Relaxed point defects in Ba5Nb5O17 (Immm)

Each is one defect in a periodic cell, named by the atoms that it adds and removes. Nearby atoms may have rearranged, and its site needn't be the most stable one. Unless it was free, the lattice is the bulk crystal's, which may come from another functional.

One O vacancy (Ba20Nb20O67), relaxed in PBEsol:
107
Lattice="-8.1181 5.8042 0 -8.1181 -5.8042 0 -18.2657 -8.7063 16.4164" pbc="T T T"
O -10.146 -4.375 1.402
O -10.152 -1.459 1.392
O -6.085 -1.461 1.396
O -14.203 -1.45 1.363
O -14.212 1.426 1.412
O -10.143 1.419 1.379
O -6.091 1.417 1.371
O -10.152 4.346 1.385
O -12.171 -5.811 2.794
O -16.238 -0.041 2.806
O -12.181 -0.009 2.79
O -8.12 -0.028 2.8
Nb -10.153 -5.824 2.937
Ba -16.225 -2.937 2.87
Ba -12.171 -2.932 2.897
Ba -8.11 -2.919 2.91
Nb -14.201 -0.021 2.916
Nb -10.149 -0.034 2.94
Nb -6.089 -0.036 2.918
Ba -12.189 2.871 2.91
O -14.204 -1.508 4.146
O -14.205 -4.351 4.152
O -10.094 -4.39 4.215
O -18.27 -1.501 4.151
O -10.171 -1.498 4.162
O -6.067 -1.497 4.168
O -14.261 1.407 4.221
O -10.152 1.456 4.15
O -16.24 -2.928 5.542
O -20.316 -3.012 5.61
O -12.151 -3.013 5.604
O -8.123 -2.807 5.575
Nb -18.242 -2.955 5.781
Nb -14.17 -2.958 5.765
Nb -22.306 -2.893 5.84
Nb -10.118 -2.896 5.853
Ba -16.22 -0.062 6.241
Ba -16.227 -5.847 6.953
Ba -20.348 -5.728 6.976
Ba -12.119 -5.732 6.975
O -18.236 -1.545 6.969
O -14.226 -1.549 6.96
O -18.329 -7.342 7.077
O -14.139 -7.344 7.077
O -18.242 -4.251 7.077
O -22.485 -4.223 7.118
O -14.224 -4.249 7.069
O -9.982 -4.23 7.125
O -16.226 -0.787 9.126
O -16.24 -7.178 9.342
O -20.304 -7.113 9.332
O -16.239 -4.433 9.337
O -12.229 -4.385 9.349
Ba -18.212 -2.77 9.328
Ba -14.272 -2.766 9.313
O -20.291 -1.31 9.329
O -20.248 -4.384 9.354
Ba -18.317 -8.643 9.496
Ba -22.287 -2.844 9.479
Nb -16.265 -5.785 10.587
Nb -12.228 -5.751 10.586
Nb -20.302 -5.75 10.59
Nb -24.379 -5.91 10.818
O -18.264 -5.842 10.798
O -14.208 -5.842 10.798
O -26.376 -5.722 10.782
O -22.326 -5.717 10.784
O -24.35 -4.28 11.994
O -24.355 -7.284 12.091
O -24.355 -10.209 12.213
O -20.309 -10.202 12.233
O -28.397 -7.234 12.205
O -20.311 -7.232 12.209
O -16.237 -7.212 12.216
O -20.277 -4.4 12.238
Nb -28.397 -8.698 13.438
Nb -20.312 -8.701 13.439
Nb -24.354 -2.871 13.445
Ba -22.324 -11.628 13.479
Nb -24.355 -8.792 13.526
Ba -26.43 -5.795 13.517
Ba -22.29 -5.796 13.513
Ba -18.274 -5.824 13.48
O -26.384 -8.712 13.583
O -22.324 -8.713 13.582
O -18.264 -8.724 13.561
O -22.327 -2.919 13.56
O -24.354 -7.276 14.943
O -24.354 -4.395 14.91
O -24.356 -13.107 14.984
O -28.419 -10.166 15
O -24.354 -10.167 14.991
O -20.293 -10.167 14.996
O -28.414 -7.277 14.983
O -20.296 -7.281 14.992
Nb -28.402 -11.619 16.4
O -26.386 -11.629 16.401
Nb -24.357 -11.635 16.403
Ba -30.443 -8.727 16.39
Ba -26.394 -8.721 16.409
Ba -22.316 -8.722 16.409
O -30.442 -5.83 16.402
Nb -28.427 -5.818 16.401
O -26.38 -5.821 16.383
Nb -24.352 -5.824 16.372
O -22.33 -5.826 16.389
Ba -26.384 -2.924 16.393
